Relaxed structures from a DFT study of these cases:
- an O vacancy with added H near the interface of SiO2 on 4H-SiC(11-20)
- an O vacancy near the interface of SiO2 on 4H-SiC(11-20)

They can include metastable forms and reference structures, such as a clean host or a free molecule. Learned potentials proposed many of the starting structures, and made any amorphous part.

A periodic cell (C80H5O56Si106, charge +2, net moment 1 μB), relaxed in r2SCAN:
247
Lattice="10.6618 0 0 0 10.0772 0 0.455 0.5969 26.1351" pbc="T T T"
C 8.096 2.121 0.515
Si 2.811 0.186 0.611
C 2.814 2.096 0.584
C 4.541 7.085 0.649
C 6.415 9.522 0.597
Si 8.112 0.225 0.706
Si 1.008 2.637 0.747
Si 4.564 5.194 0.705
C 10.036 7.223 0.742
Si 6.336 7.627 0.652
C 1.076 9.531 0.737
Si 6.319 2.73 0.752
C 0.922 4.536 0.775
C 6.329 4.602 0.804
Si 9.907 5.346 0.779
Si 1.157 7.644 0.892
Si 9.004 2.727 2.126
Si 5.443 0.157 2.151
C 5.453 2.044 2.249
Si 3.687 2.678 2.181
C 3.677 4.563 2.234
C 7.258 7.108 2.219
Si 3.717 7.718 2.242
Si 9.028 7.769 2.241
C 3.664 9.622 2.189
C 9.004 9.658 2.227
Si 0.106 0.169 2.254
C 0.113 2.051 2.251
C 9.019 4.619 2.265
Si 1.899 5.16 2.285
Si 7.234 5.223 2.299
C 1.976 7.043 2.375
C 2.788 2.063 3.741
C 8.127 2.087 3.719
C 6.347 9.616 3.719
Si 2.799 0.172 3.751
Si 8.116 0.197 3.765
Si 1.006 2.679 3.792
Si 6.338 2.684 3.777
C 1.008 4.563 3.817
C 6.341 4.572 3.81
Si 4.566 5.202 3.78
Si 9.897 5.21 3.807
C 4.6 7.101 3.774
C 9.905 7.113 3.785
Si 1.026 7.717 3.835
Si 6.369 7.731 3.765
C 1.021 9.608 3.768
Si 0.124 0.169 5.323
Si 5.458 0.166 5.289
C 0.122 2.058 5.328
C 5.458 2.058 5.315
Si 3.677 2.683 5.297
Si 9.007 2.693 5.293
C 3.68 4.572 5.319
C 9.01 4.579 5.334
Si 1.904 5.2 5.344
Si 7.23 5.206 5.336
C 7.242 7.103 5.313
Si 3.692 7.722 5.313
Si 9.013 7.73 5.324
C 3.681 9.611 5.296
C 9.005 9.622 5.302
C 1.913 7.096 5.355
Si 2.793 0.165 6.847
C 2.79 2.059 6.844
C 8.121 2.062 6.843
C 4.575 7.097 6.85
C 6.344 9.612 6.837
Si 8.12 0.17 6.852
Si 1.011 2.684 6.871
Si 6.341 2.684 6.855
C 1.015 4.571 6.879
C 6.345 4.572 6.869
Si 4.568 5.202 6.859
Si 9.9 5.206 6.869
C 9.904 7.103 6.861
Si 1.02 7.723 6.88
Si 6.35 7.724 6.851
C 1.013 9.612 6.859
C 5.454 2.057 8.398
C 10.783 2.061 8.418
Si 3.674 2.681 8.389
Si 9.008 2.687 8.392
C 3.68 4.568 8.398
C 9.012 4.574 8.403
Si 1.905 5.203 8.415
Si 7.236 5.204 8.4
C 1.909 7.098 8.413
C 7.24 7.099 8.392
Si 3.686 7.72 8.387
Si 9.015 7.724 8.4
C 3.677 9.609 8.39
C 9.007 9.613 8.391
Si 5.454 10.24 8.387
Si 10.784 10.245 8.405
C 2.78 2.051 9.929
C 8.118 2.059 9.937
Si 6.339 2.683 9.935
C 6.35 4.57 9.94
Si 4.571 5.198 9.931
Si 9.906 5.204 9.936
C 4.579 7.093 9.916
C 9.911 7.098 9.937
Si 1.021 7.724 9.947
Si 6.356 7.72 9.928
C 1.005 9.616 9.948
C 6.34 9.609 9.932
Si 2.783 10.236 9.933
Si 8.118 10.24 9.932
Si 1.007 2.686 9.967
C 1.017 4.571 9.959
Si 3.689 7.71 11.444
C 5.431 2.053 11.478
C 10.779 2.075 11.544
Si 3.656 2.673 11.461
Si 9.005 2.685 11.473
C 3.672 4.553 11.467
C 9.026 4.571 11.477
Si 1.906 5.205 11.497
Si 7.251 5.203 11.468
C 1.914 7.098 11.482
C 7.27 7.098 11.465
Si 9.042 7.728 11.477
C 3.667 9.601 11.479
C 9.003 9.615 11.473
Si 5.434 10.237 11.468
Si 10.78 10.252 11.496
C 4.637 7.031 12.915
C 2.758 2.04 12.995
C 8.071 2.036 13.004
Si 6.326 2.681 12.996
C 6.352 4.558 13.002
Si 4.578 5.158 12.981
Si 9.918 5.227 13.003
C 9.937 7.106 13.032
Si 1.062 7.738 13.036
Si 6.372 7.722 12.977
C 0.994 9.618 13.039
C 6.301 9.618 13.011
Si 2.765 10.227 13.025
Si 8.081 10.212 13.004
Si 1.015 2.72 13.108
C 1.066 4.616 13.09
Si 8.954 2.734 14.442
Si 3.854 7.666 14.42
Si 3.589 2.634 14.52
C 8.98 4.602 14.525
C 3.728 9.514 14.516
C 8.97 9.537 14.495
Si 10.682 10.199 14.542
C 5.398 2.044 14.565
C 10.676 2.023 14.627
C 3.756 4.525 14.614
Si 1.978 5.333 14.637
Si 7.17 5.269 14.558
C 7.229 7.139 14.555
C 2.07 7.206 14.559
Si 9.003 7.678 14.559
Si 5.453 10.202 14.599
H 8.484 9.916 15.402
H 2.934 2.142 15.75
O 5.778 2.8 15.824
O 4.775 7.213 15.762
O 3.071 9.472 15.839
Si 5.206 4.602 15.851
O 0.937 5.029 15.853
O 9.691 6.911 15.883
O 0.562 9.464 15.894
O 6.186 9.477 15.884
O 8.352 2.36 15.981
O 10.916 2.406 16.047
Si 9.992 5.302 15.951
Si 6.299 7.836 16.017
Si 1.786 8.406 15.99
H 6.748 2.637 16.054
Si 9.616 2.802 16.994
O 9.545 4.42 17.253
O 4.733 4.738 17.375
O 6.965 7.443 17.443
O 1.683 7.581 17.356
O 9.529 2.044 18.371
Si 4.694 4.318 18.945
Si 7.222 8.095 18.937
Si 1.776 7.789 18.955
O 8.655 8.863 18.968
O 3.985 2.895 19.135
O 5.92 9.03 19.146
O 3.342 8.096 19.204
O 6.233 4.23 19.401
O 0.67 8.9 19.358
O 3.87 10.499 19.542
O 3.878 5.385 19.817
O 1.48 6.446 19.811
Si 4.464 9.055 19.845
Si 9.337 2.09 19.98
Si 9.88 9.192 20.007
Si 3.368 1.796 20.138
O 1.764 1.957 20.18
O 7.268 7.05 20.156
O 7.805 2.386 20.354
O 9.772 0.643 20.486
O 10.25 3.212 20.689
Si 2.578 5.689 20.741
Si 6.939 3.678 20.754
Si 1.079 2.962 21.252
O 1.898 4.351 21.315
O 7.813 4.865 21.383
O 9.749 8.379 21.387
O 4.622 8.679 21.408
Si 7.233 6.348 21.617
O 3.774 1.859 21.699
O 5.837 3.324 21.854
O 3.087 6.595 21.985
O 5.71 6.389 22.172
Si 4.451 7.387 22.37
Si 5.001 2.223 22.662
O 1.062 2.32 22.753
O 8.152 7 22.774
Si 9.015 8.359 22.817
O 5.894 0.924 22.961
O 8.012 9.583 23.126
Si 7.184 0.661 23.896
O 8.069 2.023 23.925
O 4.407 7.905 23.9
O 4.482 2.845 24.049
O 10.038 3.762 24.023
O 10.167 8.296 23.966
Si 0.864 3.142 24.13
O 2.211 4.053 24.341
O 7.587 4.56 24.428
Si 8.642 3.304 24.726
Si 3.624 3.676 25.11
Si 3.96 8.36 25.367
Si 10.283 8.962 25.414
O 6.476 10.456 25.362
O 4.318 5.097 25.519
Si 7.764 5.798 25.49
O 7.455 7.425 25.465
O 3.856 9.999 25.478
O 9.179 10.135 25.53
O 0.767 2.45 25.607
O 0.971 9.967 25.568
H 6.004 2.877 25.727
O 9.376 5.652 25.67
O 2.459 7.765 25.7
H 1.902 5.527 26.037

A periodic cell (C80H5O56Si106, charge +1), relaxed in r2SCAN:
247
Lattice="10.6618 0 0 0 10.0772 0 0.455 0.5969 26.1351" pbc="T T T"
C 8.103 2.116 0.513
Si 2.803 0.161 0.618
C 2.821 2.083 0.579
C 6.416 9.519 0.603
Si 8.115 0.214 0.705
Si 4.571 5.189 0.712
C 4.55 7.079 0.654
C 10.048 7.224 0.737
Si 6.342 7.624 0.656
Si 1.015 2.635 0.757
Si 6.327 2.724 0.758
C 0.93 4.532 0.775
C 6.336 4.596 0.808
Si 9.92 5.354 0.779
C 1.088 9.517 0.76
Si 1.176 7.671 0.884
Si 9.016 2.731 2.129
Si 0.12 0.173 2.222
Si 5.443 0.15 2.153
C 5.457 2.038 2.25
Si 3.692 2.67 2.179
C 3.68 4.553 2.234
C 7.264 7.108 2.22
Si 3.714 7.713 2.247
Si 9.04 7.772 2.23
C 3.67 9.617 2.194
C 9.007 9.659 2.224
C 0.114 2.056 2.253
C 9.022 4.622 2.264
Si 1.906 5.162 2.284
Si 7.243 5.223 2.302
C 1.978 7.033 2.371
Si 2.793 0.167 3.745
C 2.787 2.059 3.737
C 8.126 2.088 3.717
C 6.349 9.615 3.722
Si 8.119 0.195 3.754
Si 1.004 2.679 3.788
Si 6.343 2.681 3.776
C 1.008 4.561 3.816
C 6.341 4.571 3.81
Si 4.569 5.198 3.778
Si 9.901 5.212 3.803
C 4.603 7.099 3.777
C 9.906 7.114 3.785
Si 1.027 7.719 3.821
Si 6.37 7.731 3.762
C 1.019 9.608 3.766
Si 0.122 0.166 5.307
Si 5.453 0.165 5.281
C 0.118 2.057 5.324
C 5.453 2.058 5.312
Si 3.674 2.681 5.289
Si 9.006 2.691 5.288
C 3.676 4.571 5.317
C 9.007 4.578 5.332
Si 1.901 5.2 5.337
Si 7.231 5.206 5.332
C 7.24 7.103 5.314
Si 3.687 7.722 5.308
Si 9.011 7.732 5.315
C 3.677 9.611 5.295
C 9.002 9.623 5.301
C 1.909 7.096 5.352
Si 2.784 0.164 6.836
Si 8.114 0.169 6.839
C 2.782 2.058 6.838
C 8.113 2.063 6.839
Si 6.336 2.683 6.849
Si 6.344 7.724 6.845
C 6.337 9.612 6.836
Si 1.004 2.683 6.861
C 1.007 4.571 6.875
C 6.338 4.572 6.867
Si 4.563 5.201 6.852
Si 9.894 5.206 6.862
C 4.569 7.097 6.851
C 9.898 7.103 6.861
Si 1.013 7.724 6.869
C 1.006 9.612 6.856
C 5.443 2.058 8.394
C 10.772 2.061 8.411
Si 3.665 2.679 8.378
Si 8.997 2.685 8.385
C 3.67 4.569 8.394
C 9.002 4.573 8.4
Si 1.895 5.201 8.406
Si 7.227 5.202 8.395
C 1.899 7.098 8.41
C 7.23 7.098 8.393
Si 3.675 7.72 8.379
Si 9.005 7.725 8.391
C 3.667 9.608 8.387
C 8.997 9.613 8.388
Si 5.445 10.24 8.377
Si 10.774 10.244 8.391
C 2.767 2.052 9.919
C 8.103 2.059 9.934
Si 6.326 2.681 9.931
C 6.337 4.571 9.938
Si 4.56 5.195 9.924
Si 9.891 5.201 9.931
C 4.568 7.091 9.918
C 9.897 7.097 9.936
Si 1.006 7.724 9.935
Si 6.344 7.722 9.923
C 0.992 9.615 9.944
C 6.327 9.609 9.93
Si 2.769 10.238 9.921
Si 8.105 10.241 9.922
Si 0.993 2.683 9.954
C 1.003 4.571 9.953
Si 3.644 2.672 11.447
Si 3.671 7.712 11.429
C 5.42 2.055 11.476
C 10.758 2.074 11.528
Si 8.985 2.682 11.472
C 3.658 4.556 11.462
C 9.007 4.569 11.474
Si 1.89 5.2 11.486
Si 7.231 5.197 11.469
C 1.898 7.097 11.479
C 7.251 7.097 11.47
Si 9.022 7.727 11.468
C 3.653 9.6 11.477
C 8.986 9.613 11.469
Si 5.422 10.242 11.46
Si 10.762 10.254 11.481
C 4.627 7.024 12.926
C 2.73 2.043 12.965
C 8.061 2.036 13.011
Si 6.307 2.676 13.011
C 6.335 4.559 13.002
Si 4.558 5.139 12.988
Si 9.891 5.214 13.002
C 9.911 7.098 13.028
Si 1.028 7.739 13.013
Si 6.357 7.73 12.974
C 0.975 9.615 13.032
C 6.283 9.619 13.012
Si 2.74 10.243 13.005
Si 8.065 10.218 12.997
Si 0.995 2.717 13.083
C 1.042 4.615 13.077
Si 3.769 7.71 14.331
Si 3.57 2.626 14.492
Si 8.937 2.715 14.471
C 8.961 4.595 14.528
C 3.713 9.528 14.512
C 8.954 9.532 14.49
Si 10.662 10.213 14.526
C 10.689 2.03 14.603
C 5.366 2.063 14.568
C 3.728 4.526 14.605
Si 7.134 5.23 14.59
Si 1.964 5.312 14.614
C 7.195 7.13 14.565
C 2.035 7.208 14.551
Si 8.989 7.672 14.552
Si 5.441 10.247 14.588
H 8.479 9.935 15.393
H 2.905 2.12 15.71
O 5.653 2.788 15.817
Si 5.227 4.402 15.847
O 0.928 5.058 15.843
O 3.061 9.448 15.841
Si 9.976 5.29 15.945
O 9.668 6.908 15.884
O 4.74 7.273 15.854
O 0.535 9.481 15.893
O 6.172 9.5 15.881
O 8.44 2.3 15.998
O 0.324 2.422 16.008
Si 6.403 7.899 16.025
Si 1.742 8.418 15.969
H 4.229 7.185 16.681
Si 9.673 2.776 16.972
O 9.575 4.399 17.251
O 1.721 7.587 17.342
O 4.744 4.796 17.353
O 6.987 7.488 17.464
O 9.672 2.031 18.366
Si 4.714 4.325 18.912
Si 1.81 7.81 18.948
Si 7.256 8.14 18.968
O 8.692 8.892 18.976
O 4.013 2.897 19.109
O 3.399 8.102 19.132
O 5.948 9.069 19.157
O 6.245 4.259 19.389
O 0.707 8.923 19.35
O 3.856 10.5 19.546
O 3.886 5.387 19.79
O 1.518 6.477 19.81
Si 4.484 9.073 19.845
Si 9.391 2.109 19.956
Si 9.919 9.217 20.022
Si 3.39 1.818 20.132
O 1.788 1.982 20.181
O 7.288 7.077 20.161
O 7.848 2.415 20.272
O 9.804 0.664 20.502
O 10.275 3.232 20.698
Si 6.973 3.685 20.72
Si 2.604 5.693 20.737
Si 1.1 2.974 21.265
O 1.915 4.367 21.311
O 7.84 4.878 21.352
O 9.779 8.389 21.387
O 4.622 8.675 21.398
Si 7.258 6.352 21.617
O 3.812 1.885 21.684
O 5.895 3.306 21.833
O 3.116 6.596 21.978
O 5.733 6.395 22.161
Si 4.473 7.389 22.38
Si 5.038 2.234 22.661
O 1.085 2.324 22.755
O 8.182 7.003 22.762
Si 9.038 8.368 22.823
O 5.91 0.923 22.963
O 8.017 9.584 23.104
Si 7.201 0.657 23.908
O 8.078 2.024 23.92
O 4.428 7.908 23.901
O 4.508 2.875 24.03
O 10.047 3.752 24.013
O 10.18 8.303 23.964
Si 0.874 3.138 24.142
O 2.226 4.044 24.336
O 7.599 4.56 24.426
Si 8.653 3.301 24.735
Si 3.636 3.668 25.118
Si 3.967 8.355 25.377
Si 10.313 8.988 25.413
O 6.479 10.455 25.362
O 4.327 5.092 25.521
Si 7.773 5.791 25.5
O 7.455 7.416 25.463
O 0.974 9.964 25.535
O 3.874 9.993 25.48
O 9.15 10.114 25.519
O 0.768 2.455 25.614
H 6.012 2.877 25.731
O 9.384 5.64 25.672
O 2.478 7.747 25.698
H 1.912 5.529 26.041

A periodic cell (C80H5O56Si106, charge +1), relaxed in r2SCAN:
247
Lattice="10.6618 0 0 0 10.0772 0 0.455 0.5969 26.1351" pbc="T T T"
C 8.104 2.118 0.516
Si 2.805 0.164 0.619
C 2.821 2.086 0.579
C 4.551 7.084 0.65
C 6.416 9.521 0.615
Si 8.116 0.216 0.713
Si 4.571 5.194 0.716
C 10.05 7.226 0.741
Si 6.344 7.626 0.662
Si 1.015 2.638 0.758
Si 6.328 2.727 0.763
C 0.931 4.534 0.776
C 6.336 4.599 0.811
Si 9.921 5.355 0.783
C 1.089 9.52 0.762
Si 1.179 7.673 0.885
Si 9.017 2.732 2.134
Si 0.122 0.174 2.226
Si 5.443 0.152 2.161
Si 3.693 2.673 2.182
C 3.681 4.556 2.236
C 7.265 7.109 2.223
Si 3.715 7.716 2.247
Si 9.042 7.773 2.236
C 3.671 9.62 2.194
C 9.01 9.66 2.228
C 5.458 2.04 2.252
C 0.115 2.058 2.253
C 9.022 4.624 2.266
Si 1.907 5.164 2.287
Si 7.244 5.225 2.307
C 1.979 7.034 2.371
Si 2.793 0.168 3.747
C 2.787 2.06 3.738
C 8.127 2.089 3.719
C 6.35 9.617 3.726
Si 8.12 0.196 3.759
Si 1.005 2.681 3.79
Si 6.343 2.683 3.78
C 1.009 4.562 3.818
C 6.341 4.572 3.812
Si 4.569 5.2 3.781
Si 9.902 5.213 3.807
C 4.603 7.1 3.776
C 9.907 7.115 3.788
Si 1.028 7.72 3.824
Si 6.371 7.733 3.766
C 1.02 9.61 3.768
Si 0.123 0.167 5.311
Si 5.454 0.165 5.285
C 0.119 2.057 5.325
C 5.453 2.058 5.314
Si 3.674 2.682 5.292
Si 9.007 2.692 5.292
C 3.676 4.572 5.318
C 9.007 4.579 5.334
Si 1.901 5.201 5.34
Si 7.231 5.207 5.335
C 7.241 7.103 5.315
Si 3.688 7.723 5.31
Si 9.012 7.732 5.321
C 3.678 9.611 5.296
C 9.003 9.623 5.304
C 1.909 7.097 5.353
Si 2.785 0.164 6.839
Si 8.114 0.169 6.843
C 2.782 2.058 6.838
C 8.113 2.063 6.841
Si 6.344 7.724 6.847
C 6.337 9.612 6.838
Si 1.004 2.683 6.864
Si 6.335 2.683 6.852
C 1.007 4.571 6.877
C 6.338 4.572 6.867
Si 4.563 5.202 6.854
Si 9.895 5.206 6.867
C 4.569 7.097 6.85
C 9.898 7.103 6.866
Si 1.013 7.724 6.874
C 1.006 9.612 6.858
C 5.443 2.057 8.393
C 10.772 2.06 8.412
Si 3.664 2.679 8.38
Si 8.997 2.684 8.389
C 3.669 4.568 8.394
C 9.002 4.573 8.403
Si 1.894 5.201 8.41
Si 7.226 5.202 8.396
C 1.899 7.098 8.413
C 7.23 7.098 8.391
Si 3.675 7.72 8.382
Si 9.005 7.724 8.397
C 3.667 9.608 8.387
C 8.997 9.613 8.391
Si 5.444 10.24 8.38
Si 10.774 10.244 8.395
C 2.766 2.051 9.919
C 8.103 2.058 9.936
Si 6.325 2.68 9.931
C 6.336 4.569 9.936
Si 4.558 5.196 9.926
Si 9.891 5.2 9.935
C 4.566 7.092 9.917
C 9.898 7.096 9.945
Si 1.007 7.723 9.942
Si 6.343 7.721 9.92
C 0.992 9.614 9.946
C 6.327 9.608 9.931
Si 2.769 10.237 9.924
Si 8.105 10.239 9.926
Si 0.992 2.683 9.956
C 1.001 4.57 9.956
Si 3.642 2.671 11.449
Si 3.67 7.71 11.438
C 5.418 2.053 11.472
C 10.758 2.073 11.529
Si 8.985 2.68 11.474
C 3.654 4.554 11.46
C 9.006 4.569 11.478
Si 1.889 5.2 11.491
Si 7.228 5.196 11.466
C 1.896 7.096 11.482
C 7.254 7.095 11.462
Si 9.025 7.725 11.479
C 3.651 9.599 11.474
C 8.987 9.61 11.474
Si 5.417 10.241 11.46
Si 10.764 10.251 11.487
C 4.614 7.031 12.919
C 2.731 2.039 12.966
C 8.057 2.033 13.01
Si 6.301 2.674 13.007
C 6.326 4.555 12.992
Si 4.549 5.151 12.986
Si 9.894 5.207 13.007
Si 1.049 7.738 13.031
Si 6.341 7.726 12.951
C 0.978 9.613 13.034
C 6.278 9.62 13.014
Si 2.748 10.235 13.012
Si 8.059 10.216 12.996
Si 0.999 2.714 13.083
C 1.042 4.613 13.085
C 9.924 7.093 13.055
Si 3.829 7.681 14.414
Si 3.57 2.629 14.492
Si 8.934 2.703 14.471
C 8.949 4.586 14.526
C 7.201 7.127 14.527
Si 8.966 7.68 14.541
C 3.713 9.526 14.514
C 8.951 9.535 14.492
Si 10.667 10.203 14.529
C 10.69 2.025 14.601
C 5.368 2.073 14.568
C 3.716 4.528 14.603
Si 7.121 5.229 14.569
Si 1.961 5.332 14.624
C 2.054 7.213 14.559
Si 5.432 10.255 14.596
H 8.469 9.938 15.39
H 2.908 2.125 15.713
O 5.665 2.818 15.799
Si 5.212 4.433 15.835
O 0.888 5.107 15.84
O 4.748 7.27 15.792
O 3.036 9.491 15.834
Si 6.256 7.873 15.9
O 0.52 9.446 15.89
O 6.187 9.496 15.885
O 8.444 2.278 16
O 0.329 2.436 16.003
Si 9.939 5.269 15.95
O 9.495 6.886 15.986
Si 1.766 8.415 15.979
Si 9.676 2.755 16.97
H 8.104 7.167 17.034
O 9.55 4.38 17.262
O 4.77 4.782 17.354
O 7.203 7.468 17.369
O 1.646 7.596 17.357
O 9.699 2.004 18.363
Si 4.71 4.37 18.913
Si 1.721 7.809 18.951
Si 7.251 8.13 19.016
O 5.84 8.862 18.966
O 8.63 8.949 19.013
O 4.005 2.954 19.16
O 3.256 8.193 19.224
O 0.619 8.922 19.35
O 6.238 4.319 19.417
O 4.039 0.483 19.561
O 3.879 5.463 19.753
O 1.459 6.468 19.82
Si 4.459 9.054 19.82
Si 9.407 2.13 19.947
Si 9.878 9.249 20.063
Si 3.431 1.827 20.152
O 1.819 1.93 20.191
O 7.861 2.452 20.23
O 7.305 7.063 20.184
O 9.774 0.691 20.544
O 10.317 3.243 20.667
Si 6.974 3.697 20.719
Si 2.595 5.714 20.714
Si 1.136 2.963 21.25
O 1.967 4.349 21.278
O 7.855 4.87 21.373
O 9.729 8.394 21.403
O 4.717 8.647 21.356
O 3.804 1.891 21.718
Si 7.257 6.331 21.655
O 5.908 3.287 21.828
O 3.109 6.626 21.953
O 5.727 6.366 22.172
Si 4.48 7.389 22.367
Si 5.042 2.237 22.678
O 1.089 2.334 22.747
O 8.17 6.997 22.793
Si 9.018 8.368 22.855
O 5.903 0.921 22.979
O 7.995 9.579 23.125
Si 7.194 0.662 23.927
O 8.075 2.027 23.924
O 4.422 7.926 23.881
O 4.525 2.896 24.039
O 10.045 3.75 24.009
O 10.177 8.306 23.973
Si 0.876 3.143 24.138
O 2.23 4.048 24.33
O 7.6 4.563 24.429
Si 8.654 3.303 24.741
Si 3.636 3.677 25.123
Si 3.968 8.36 25.37
Si 10.312 8.992 25.424
O 6.474 10.464 25.378
O 4.324 5.103 25.524
Si 7.774 5.792 25.507
O 7.458 7.418 25.467
O 0.971 9.969 25.537
O 3.873 9.998 25.475
O 9.146 10.116 25.524
O 0.771 2.461 25.61
H 6.013 2.884 25.734
O 9.387 5.641 25.674
O 2.479 7.751 25.694
H 1.912 5.532 26.042

A periodic cell (C80H5O56Si106, charge +1), relaxed in r2SCAN:
247
Lattice="10.6618 0 0 0 10.0772 0 0.455 0.5969 26.1351" pbc="T T T"
C 8.105 2.117 0.516
Si 2.804 0.161 0.619
C 2.819 2.083 0.586
C 6.417 9.521 0.605
Si 8.118 0.215 0.706
Si 4.573 5.19 0.713
C 4.552 7.08 0.654
C 10.05 7.225 0.737
Si 6.344 7.626 0.656
Si 1.015 2.636 0.76
Si 6.33 2.726 0.761
C 0.932 4.533 0.777
C 6.338 4.598 0.81
Si 9.922 5.355 0.779
C 1.088 9.517 0.759
Si 1.177 7.672 0.884
Si 9.019 2.732 2.131
Si 0.124 0.174 2.223
Si 5.446 0.152 2.155
Si 3.695 2.671 2.182
C 3.684 4.554 2.236
C 7.267 7.11 2.22
Si 3.718 7.714 2.246
Si 9.044 7.773 2.23
C 3.674 9.619 2.195
C 9.011 9.66 2.226
C 5.461 2.04 2.253
C 0.117 2.057 2.257
C 9.026 4.623 2.265
Si 1.91 5.164 2.285
Si 7.247 5.226 2.303
C 1.981 7.034 2.371
Si 2.799 0.168 3.746
C 2.792 2.06 3.741
C 8.132 2.089 3.72
C 6.354 9.617 3.724
Si 8.125 0.196 3.755
Si 1.01 2.681 3.79
Si 6.349 2.683 3.777
C 1.014 4.562 3.818
C 6.346 4.573 3.811
Si 4.575 5.2 3.778
Si 9.907 5.214 3.803
C 4.608 7.1 3.776
C 9.912 7.116 3.784
Si 1.033 7.72 3.821
Si 6.376 7.733 3.762
C 1.025 9.61 3.766
Si 0.13 0.168 5.308
Si 5.461 0.166 5.282
C 0.126 2.059 5.328
C 5.461 2.059 5.315
Si 3.682 2.683 5.292
Si 9.014 2.693 5.289
C 3.683 4.573 5.318
C 9.015 4.58 5.333
Si 1.909 5.202 5.338
Si 7.239 5.208 5.332
C 7.249 7.104 5.313
Si 3.695 7.723 5.307
Si 9.02 7.734 5.315
C 3.685 9.613 5.296
C 9.01 9.625 5.303
C 1.917 7.098 5.352
Si 2.795 0.166 6.838
Si 8.124 0.171 6.84
C 2.792 2.06 6.843
C 8.123 2.065 6.842
C 4.579 7.099 6.849
Si 6.354 7.726 6.843
C 6.347 9.614 6.837
Si 1.014 2.685 6.864
Si 6.346 2.685 6.85
C 1.018 4.573 6.878
C 6.348 4.574 6.868
Si 4.573 5.204 6.852
Si 9.905 5.208 6.861
C 9.908 7.105 6.86
Si 1.023 7.726 6.87
C 1.016 9.614 6.857
C 5.455 2.059 8.396
C 10.785 2.063 8.417
Si 3.676 2.682 8.382
Si 9.01 2.688 8.385
C 3.683 4.57 8.396
C 9.015 4.576 8.401
Si 1.908 5.205 8.407
Si 7.239 5.206 8.393
C 1.912 7.101 8.41
C 7.243 7.101 8.39
Si 3.688 7.722 8.379
Si 9.018 7.727 8.39
C 3.68 9.611 8.388
C 9.009 9.616 8.389
Si 5.457 10.242 8.378
Si 10.787 10.246 8.394
C 2.78 2.054 9.927
C 8.119 2.061 9.935
Si 6.341 2.684 9.928
C 6.352 4.572 9.938
Si 4.574 5.2 9.923
Si 9.908 5.206 9.928
C 4.582 7.095 9.914
C 9.913 7.1 9.934
Si 1.023 7.726 9.938
Si 6.358 7.723 9.92
C 1.007 9.618 9.946
C 6.342 9.612 9.93
Si 2.784 10.238 9.924
Si 8.121 10.242 9.922
Si 1.008 2.687 9.959
C 1.018 4.574 9.957
Si 3.691 7.712 11.435
C 5.432 2.055 11.475
C 10.78 2.077 11.541
Si 3.657 2.674 11.454
Si 9.006 2.686 11.466
C 3.673 4.555 11.464
C 9.028 4.573 11.474
Si 1.908 5.207 11.489
Si 7.253 5.204 11.461
C 1.916 7.1 11.479
C 7.272 7.1 11.462
Si 9.044 7.73 11.469
C 3.669 9.603 11.476
C 9.005 9.617 11.47
Si 5.436 10.239 11.459
Si 10.782 10.253 11.487
C 4.639 7.033 12.912
C 2.759 2.042 12.992
C 8.072 2.038 13.002
Si 6.326 2.682 12.99
C 6.353 4.559 12.999
Si 4.58 5.16 12.974
Si 9.919 5.228 12.996
C 9.939 7.107 13.028
Si 1.064 7.74 13.028
Si 6.374 7.724 12.969
C 0.995 9.62 13.035
C 6.303 9.619 13.007
Si 2.767 10.228 13.017
Si 8.083 10.213 12.996
Si 1.016 2.721 13.1
C 1.068 4.617 13.086
Si 8.955 2.735 14.436
Si 3.855 7.668 14.414
Si 3.59 2.636 14.513
C 8.982 4.603 14.521
C 3.729 9.515 14.51
C 8.972 9.539 14.491
Si 10.684 10.2 14.535
C 5.398 2.045 14.56
C 10.677 2.025 14.622
C 3.758 4.527 14.61
Si 1.979 5.335 14.63
Si 7.171 5.271 14.552
C 7.231 7.141 14.55
C 2.072 7.208 14.556
Si 9.005 7.68 14.552
Si 5.455 10.203 14.591
H 8.486 9.917 15.397
H 2.938 2.147 15.747
O 5.78 2.8 15.821
Si 5.206 4.603 15.847
O 0.938 5.033 15.85
O 4.776 7.216 15.758
O 3.072 9.475 15.835
Si 9.993 5.305 15.944
O 9.691 6.914 15.879
O 0.563 9.467 15.89
O 6.187 9.48 15.88
O 8.356 2.363 15.979
O 10.919 2.409 16.043
H 6.751 2.64 16.048
Si 6.301 7.838 16.01
Si 1.787 8.409 15.985
Si 9.621 2.805 16.99
O 9.548 4.423 17.248
O 4.731 4.735 17.371
O 6.966 7.446 17.438
O 1.685 7.586 17.354
O 9.541 2.049 18.367
Si 4.695 4.32 18.944
Si 7.221 8.095 18.935
Si 1.774 7.793 18.954
O 8.652 8.867 18.965
O 3.984 2.9 19.141
O 5.918 9.027 19.141
O 3.337 8.109 19.203
O 6.234 4.232 19.397
O 0.664 8.9 19.354
O 3.882 10.507 19.547
O 3.878 5.393 19.807
O 1.482 6.449 19.808
Si 4.465 9.058 19.849
Si 9.344 2.095 19.977
Si 9.875 9.192 20.011
O 7.269 7.046 20.147
Si 3.375 1.8 20.151
O 1.77 1.955 20.189
O 7.811 2.393 20.339
O 9.773 0.646 20.48
O 10.258 3.213 20.687
Si 2.58 5.692 20.74
Si 6.941 3.679 20.752
Si 1.084 2.961 21.262
O 1.903 4.352 21.307
O 7.817 4.868 21.373
O 9.744 8.38 21.386
O 4.626 8.678 21.408
Si 7.234 6.349 21.614
O 3.783 1.861 21.708
O 5.84 3.321 21.846
O 3.09 6.6 21.98
O 5.708 6.383 22.156
Si 4.455 7.387 22.377
Si 5.013 2.224 22.674
O 1.067 2.32 22.757
O 8.15 7.004 22.765
Si 9.016 8.363 22.826
O 5.907 0.928 22.964
O 8.008 9.586 23.112
Si 7.196 0.662 23.911
O 8.076 2.027 23.922
O 4.421 7.9 23.902
O 10.045 3.756 24.018
O 10.165 8.297 23.964
O 4.495 2.854 24.051
Si 0.87 3.137 24.144
O 2.223 4.042 24.336
O 7.597 4.561 24.429
Si 8.651 3.303 24.738
Si 3.63 3.668 25.126
Si 3.967 8.353 25.376
Si 10.312 8.986 25.41
O 6.478 10.462 25.367
O 4.327 5.09 25.524
Si 7.774 5.793 25.501
O 7.457 7.418 25.464
O 0.975 9.961 25.532
O 3.875 9.992 25.48
O 9.153 10.116 25.521
O 0.767 2.456 25.618
H 6.014 2.88 25.733
O 9.385 5.642 25.674
O 2.478 7.744 25.701
H 1.914 5.529 26.042
